Relaxed crystal structures

MgB2 (P6/mmm), relaxed in r2SCAN+rVV10:
{"group": "P6/mmm", "cell": {"a": 3.066, "c": 3.506}, "sites": [["Mg", "1a", 0, 0, 0], ["B", "2d", "1/3", "2/3", 0.5]]}

LaSi2 (P6/mmm), relaxed in r2SCAN+rVV10:
{"group": "P6/mmm", "cell": {"a": 4.108, "c": 4.414}, "sites": [["La", "1a", 0, 0, 0], ["Si", "2d", "1/3", "2/3", 0.5]]}

AcGe2 (P6/mmm), relaxed in r2SCAN+rVV10:
{"group": "P6/mmm", "cell": {"a": 4.487, "c": 4.476}, "sites": [["Ac", "1a", 0, 0, 0], ["Ge", "2d", "1/3", "2/3", 0.5]]}

AcAu2 (P6/mmm), relaxed in r2SCAN+rVV10:
{"group": "P6/mmm", "cell": {"a": 4.776, "c": 3.922}, "sites": [["Ac", "1a", 0, 0, 0], ["Au", "2d", "1/3", "2/3", 0.5]]}

AcGa2 (P6/mmm), relaxed in r2SCAN+rVV10:
{"group": "P6/mmm", "cell": {"a": 4.359, "c": 4.687}, "sites": [["Ac", "1a", 0, 0, 0], ["Ga", "2d", "1/3", "2/3", 0.5]]}

AcSi2 (P6/mmm), relaxed in r2SCAN+rVV10:
{"group": "P6/mmm", "cell": {"a": 4.19, "c": 4.631}, "sites": [["Ac", "1a", 0, 0, 0], ["Si", "2d", "1/3", "2/3", 0.5]]}

AcSi2 (P6/mmm), relaxed in PBEsol:
{"group": "P6/mmm", "cell": {"a": 4.172, "c": 4.55}, "sites": [["Ac", "1a", 0, 0, 0], ["Si", "2d", "1/3", "2/3", 0.5]]}

LaGe2 (P6/mmm), relaxed in r2SCAN+rVV10:
{"group": "P6/mmm", "cell": {"a": 4.397, "c": 4.273}, "sites": [["La", "1a", 0, 0, 0], ["Ge", "2d", "1/3", "2/3", 0.5]]}

ThSi2 (P6/mmm), relaxed in r2SCAN+rVV10:
{"group": "P6/mmm", "cell": {"a": 4.103, "c": 4.17}, "sites": [["Th", "1a", 0, 0, 0], ["Si", "2d", "1/3", "2/3", 0.5]]}

La2Th (P6/mmm), relaxed in r2SCAN+rVV10:
{"group": "P6/mmm", "cell": {"a": 5.766, "c": 3.529}, "sites": [["Th", "1a", 0, 0, 0], ["La", "2d", "1/3", "2/3", 0.5]]}

RaPt2 (P6/mmm), relaxed in r2SCAN+rVV10:
{"group": "P6/mmm", "cell": {"a": 4.426, "c": 4.698}, "sites": [["Ra", "1a", 0, 0, 0], ["Pt", "2d", "1/3", "2/3", 0.5]]}

AcSi2 (I41/amd), relaxed in r2SCAN+rVV10:
{"group": "I4_1/amd", "origin": 2, "cell": {"a": 4.529, "c": 13.868}, "sites": [["Ac", "4a", 0, 0.75, 0.125], ["Si", "8e", 0, 0.25, 0.2903]]}

AcSi2 (P42/mmc), relaxed in r2SCAN+rVV10:
{"group": "P4_2/mmc", "cell": {"a": 4.501, "c": 14.033}, "sites": [["Ac", "2f", 0.5, 0.5, 0.25], ["Ac", "2c", 0, 0.5, 0], ["Si", "4g", 0, 0, 0.1657], ["Si", "4i", 0, 0.5, 0.4157]]}
